Relaxed structures: R-3m AgScO2(0001) on Pmc21 AlInN2(110) [wurtzite (10-10)]

4 cells of AgScO2(0001) on 1 of AlInN2(110), with [1-100] along [001]; the film is strained by +3.7% and −3.1% in the plane and +0.1% along its normal. The learned potential PET-MAD placed the film on the substrate, for up to three pairs of terminations. DFT then relaxed up to 6 Å on each side of the interface, with the rest of the substrate held and the rest of the film rigid, and the same atoms of each slab alone.

The interface (12 Ag, 14 Al, 14 In, 28 N, 24 O and 12 Sc atoms), relaxed in r2SCAN+rVV10:
104
Lattice="5.3682 0 0 0 6.6342 0 0 0 50.4" pbc="T T F"
N 4.524 0.825 6.653
In 2.784 4.369 6.692
N 4.824 4.432 6.667
Al 2.799 0.988 6.963
N 1.851 6.121 7.393
In 5.324 2.567 7.453
Al 5.327 6.021 7.463
N 2.12 2.564 7.627
N 4.867 6.08 9.387
N 4.568 2.471 9.512
Al 2.7 2.615 9.499
In 2.69 5.978 9.453
N 1.886 1.12 10.286
Al 5.367 1.007 10.366
In 5.346 4.237 10.386
N 2.163 4.17 10.457
N 4.87 1.065 12.222
In 2.688 0.996 12.262
Al 2.695 4.236 12.306
N 4.572 4.103 12.381
N 1.888 2.763 13.147
Al 0.011 2.63 13.222
N 2.185 5.801 13.306
In 0.004 5.87 13.266
In 2.688 2.626 15.117
N 4.87 2.695 15.078
N 4.572 5.733 15.237
Al 2.695 5.865 15.162
N 1.888 4.392 16.002
In 0.004 0.865 16.122
Al 0.011 4.26 16.078
N 2.185 0.796 16.162
N 4.87 4.324 17.934
Al 2.695 0.861 18.017
In 2.688 4.255 17.973
N 4.572 0.728 18.093
Al 0.011 5.889 18.934
N 1.888 6.022 18.858
N 2.185 2.426 19.017
In 0.004 2.495 18.978
In 2.672 5.89 20.842
N 4.853 5.955 20.781
Al 2.689 2.488 20.87
N 4.573 2.373 20.959
N 1.878 1.024 21.712
Al 0.005 0.875 21.771
In 5.363 4.155 21.839
N 2.17 4.045 21.85
N 4.823 0.914 23.625
In 2.636 0.907 23.727
Al 2.631 4.105 23.728
N 4.537 4.024 23.837
Al 0.002 2.494 24.454
N 1.815 2.666 24.602
N 2.046 5.68 24.555
In 5.327 5.78 24.843
Ag 3.156 2.556 26.279
Ag 3.147 5.757 26.354
O 1.907 0.823 27.877
O 4.53 2.503 27.861
O 1.917 4.184 27.885
O 4.554 5.819 27.875
Sc 1.001 2.5 28.811
Sc 1.008 5.824 28.879
Sc 3.669 0.856 28.988
Sc 3.671 4.151 29.019
O 0.137 0.856 29.929
O 2.784 2.5 29.945
O 0.145 4.151 29.931
O 2.809 5.824 29.952
Ag 0.1 0.846 32.01
Ag 2.784 2.504 32.01
Ag 0.1 4.163 32.01
Ag 2.784 5.822 32.01
O 0.079 0.847 34.078
O 2.763 2.505 34.078
O 0.079 4.164 34.078
O 2.763 5.822 34.078
Sc 1.89 0.846 35.107
Sc 4.574 2.505 35.107
Sc 1.89 4.163 35.107
Sc 4.574 5.822 35.107
O 3.7 0.845 36.136
O 1.016 2.504 36.136
O 3.7 4.162 36.136
O 1.016 5.821 36.136
Ag 3.679 0.846 38.204
Ag 0.995 2.504 38.204
Ag 3.679 4.163 38.204
Ag 0.995 5.822 38.204
O 3.634 0.851 40.269
O 1.002 2.511 40.258
O 3.634 4.168 40.269
O 1.002 5.828 40.258
Sc 0.091 0.855 41.234
Sc 0.091 4.172 41.234
Sc 2.811 2.513 41.329
Sc 2.811 5.83 41.329
O 4.605 2.51 42.278
O 4.605 5.828 42.278
O 1.894 0.852 42.358
O 1.894 4.169 42.358
Ag 0.96 2.507 43.744
Ag 0.96 5.824 43.744

The strained slab of R-3m AgScO2(0001) alone (12 Ag, 24 O and 12 Sc atoms), relaxed in r2SCAN+rVV10:
48
Lattice="5.3682 0 0 0 6.6342 0 0 0 30.72" pbc="T T F"
Ag 0.113 0.856 6.685
Ag 0.114 4.173 6.686
O 4.532 2.515 8.08
O 4.532 5.832 8.08
O 1.802 0.857 8.179
O 1.802 4.174 8.179
Sc 3.603 0.857 9.114
Sc 3.603 4.174 9.114
Sc 0.957 2.515 9.244
Sc 0.957 5.833 9.244
O 0.038 0.857 10.202
O 2.79 2.515 10.186
O 0.038 4.174 10.202
O 2.79 5.832 10.186
Ag 0.056 0.854 12.262
Ag 2.74 2.513 12.262
Ag 0.056 4.171 12.262
Ag 2.74 5.83 12.262
O 0.034 0.855 14.33
O 2.718 2.513 14.33
O 0.034 4.172 14.33
O 2.718 5.83 14.33
Sc 1.845 0.854 15.359
Sc 4.529 2.513 15.359
Sc 1.845 4.171 15.359
Sc 4.529 5.83 15.359
O 3.655 0.853 16.389
O 0.971 2.512 16.389
O 3.655 4.17 16.389
O 0.971 5.829 16.389
Ag 3.634 0.854 18.457
Ag 0.95 2.513 18.457
Ag 3.634 4.171 18.457
Ag 0.95 5.83 18.457
O 3.589 0.86 20.521
O 0.957 2.519 20.51
O 3.589 4.177 20.521
O 0.957 5.836 20.51
Sc 0.046 0.863 21.487
Sc 0.046 4.18 21.487
Sc 2.766 2.522 21.581
Sc 2.766 5.839 21.581
O 4.56 2.519 22.53
O 4.56 5.836 22.53
O 1.849 0.86 22.611
O 1.849 4.177 22.611
Ag 0.915 2.515 23.996
Ag 0.915 5.832 23.996
